Relaxed surfaces of Bi6MoCl6O9 (P21/m)

Miller indices refer to the conventional cell with roughly a = 3.9 Å, b = 3.8 Å, c = 52.2 Å, beta = 91.9°. A slab's termination, or an adsorbate's site, needn't be the most stable one. Unless it was free, the lattice is the bulk crystal's, which may come from another functional.

A (001) slab (12 Bi, 12 Cl, 2 Mo and 18 O atoms), relaxed in r2SCAN+rVV10 with the first 34 atoms held:
44
Lattice="3.8278 0 0 0 3.9069 0 0 0 64.493" pbc="T T F"
Cl 2.871 0.781 12.517
Cl 0.957 2.734 14.777
Bi 2.871 0.782 16.128
O 0.957 0.781 17.401
O 2.871 2.735 17.38
Bi 0.957 2.735 18.652
Cl 2.871 0.78 20.031
O 0.957 2.726 21.724
Mo 0.957 2.54 23.38
O 0.957 0.81 23.579
O 2.871 2.801 23.849
O 0.957 2.864 25.669
O 2.871 0.949 25.939
Mo 2.871 3.125 26.138
O 2.871 2.94 27.794
Cl 0.957 0.978 29.487
Bi 2.871 2.93 30.866
O 2.871 0.977 32.117
O 0.957 2.931 32.138
Bi 0.957 0.977 33.39
Cl 2.871 2.931 34.741
Cl 0.957 0.978 37.001
Bi 2.871 2.932 38.352
O 2.871 0.978 39.604
O 0.957 2.931 39.625
Bi 0.957 0.978 40.877
Cl 2.871 2.931 42.228
Cl 0.957 0.978 44.489
Bi 2.871 2.931 45.839
O 2.871 0.977 47.091
O 0.957 2.931 47.112
Bi 0.957 0.978 48.364
Cl 2.871 2.931 49.715
Cl 0.957 0.976 51.976
Cl 0.957 2.735 7.273
Bi 2.871 0.78 8.652
O 0.957 0.781 9.923
O 2.871 2.734 9.902
Bi 0.957 2.734 11.174
Bi 2.871 2.93 53.319
O 2.871 0.976 54.57
O 0.957 2.93 54.591
Bi 0.957 0.976 55.84
Cl 2.871 2.93 57.219

A (001) slab (12 Bi, 12 Cl, 2 Mo and 18 O atoms), relaxed in r2SCAN+rVV10:
44
Lattice="3.8278 0 0 0 3.9069 0 0 0 64.4927" pbc="T T F"
Cl 0.957 2.734 7.42
Bi 2.871 0.78 8.799
O 2.871 2.734 10.048
O 0.957 0.78 10.07
Bi 0.957 2.734 11.32
Cl 2.871 0.78 12.664
Cl 0.957 2.734 14.888
Bi 2.871 0.78 16.232
O 0.957 0.78 17.504
O 2.871 2.733 17.483
Bi 0.957 2.733 18.755
Cl 2.871 0.78 20.098
Cl 0.957 2.733 22.321
Bi 2.871 0.78 23.665
O 0.957 0.78 24.937
O 2.871 2.733 24.916
Bi 0.957 2.733 26.187
Cl 2.871 0.778 27.567
O 0.957 2.725 29.214
Mo 0.957 2.539 30.872
O 0.957 0.807 31.073
O 2.871 2.802 31.339
O 0.957 2.863 33.154
O 2.871 0.951 33.42
Mo 2.871 3.126 33.621
O 2.871 2.94 35.279
Cl 0.957 0.98 36.926
Bi 2.871 2.932 38.306
O 2.871 0.979 39.555
O 0.957 2.932 39.577
Bi 0.957 0.979 40.828
Cl 2.871 2.932 42.171
Cl 0.957 0.978 44.394
Bi 2.871 2.932 45.738
O 2.871 0.978 46.988
O 0.957 2.932 47.01
Bi 0.957 0.978 48.26
Cl 2.871 2.932 49.605
Cl 0.957 0.978 51.829
Bi 2.871 2.932 53.172
O 2.871 0.978 54.423
O 0.957 2.932 54.444
Bi 0.957 0.978 55.694
Cl 2.871 2.932 57.073

A (001) slab (24 Bi, 24 Cl, 4 Mo and 36 O atoms), relaxed in r2SCAN+rVV10 with the first 46 atoms held:
88
Lattice="3.8278 0 0 0 3.9069 0 0 0 116.6662" pbc="T T F"
O 2.871 2.801 31.337
O 0.957 2.864 33.156
O 2.871 0.949 33.426
Mo 2.871 3.125 33.625
O 2.871 2.94 35.282
Cl 0.957 0.978 36.974
Bi 2.871 2.93 38.354
O 2.871 0.977 39.604
O 0.957 2.931 39.626
Bi 0.957 0.977 40.878
Cl 2.871 2.931 42.228
Cl 0.957 0.978 44.489
Bi 2.871 2.932 45.84
O 2.871 0.978 47.092
O 0.957 2.931 47.112
Bi 0.957 0.978 48.364
Cl 2.871 2.931 49.715
Cl 0.957 0.978 51.976
Bi 2.871 2.931 53.327
O 2.871 0.977 54.579
O 0.957 2.931 54.6
Bi 0.957 0.978 55.852
Cl 2.871 2.931 57.203
Cl 0.957 0.976 59.464
Bi 2.871 2.929 60.814
O 2.871 0.976 62.066
O 0.957 2.93 62.087
Bi 0.957 0.976 63.339
Cl 2.871 2.929 64.69
Cl 0.957 0.976 66.951
Bi 2.871 2.929 68.302
O 2.871 0.975 69.554
O 0.957 2.929 69.575
Bi 0.957 0.975 70.827
Cl 2.871 2.929 72.177
Cl 0.957 0.976 74.438
Bi 2.871 2.93 75.789
O 2.871 0.976 77.041
O 0.957 2.93 77.062
Bi 0.957 0.977 78.313
Cl 2.871 2.929 79.692
O 0.957 0.967 81.384
Mo 0.957 0.782 83.041
O 0.957 2.958 83.24
O 2.871 1.043 83.51
O 0.957 1.106 85.33
Cl 0.957 2.734 7.42
Bi 2.871 0.78 8.799
O 2.871 2.734 10.048
O 0.957 0.78 10.07
Bi 0.957 2.734 11.32
Cl 2.871 0.78 12.664
Cl 0.957 2.734 14.888
Bi 2.871 0.78 16.232
O 0.957 0.78 17.504
O 2.871 2.733 17.483
Bi 0.957 2.733 18.755
Cl 2.871 0.78 20.098
Cl 0.957 2.733 22.321
Bi 2.871 0.78 23.665
O 0.957 0.78 24.937
O 2.871 2.733 24.916
Bi 0.957 2.733 26.187
Cl 2.871 0.778 27.567
O 0.957 2.725 29.214
Mo 0.957 2.539 30.872
O 0.957 0.807 31.073
O 2.871 3.1 85.593
Mo 2.871 1.368 85.794
O 2.871 1.182 87.452
Cl 0.957 3.129 89.099
Bi 2.871 1.173 90.48
O 2.871 3.127 91.729
O 0.957 1.174 91.751
Bi 0.957 3.127 93.001
Cl 2.871 1.174 94.345
Cl 0.957 3.127 96.568
Bi 2.871 1.173 97.911
O 0.957 1.173 99.183
O 2.871 3.127 99.162
Bi 0.957 3.127 100.434
Cl 2.871 1.173 101.778
Cl 0.957 3.127 104.002
Bi 2.871 1.173 105.346
O 0.957 1.173 106.618
O 2.871 3.127 106.597
Bi 0.957 3.127 107.867
Cl 2.871 1.173 109.246
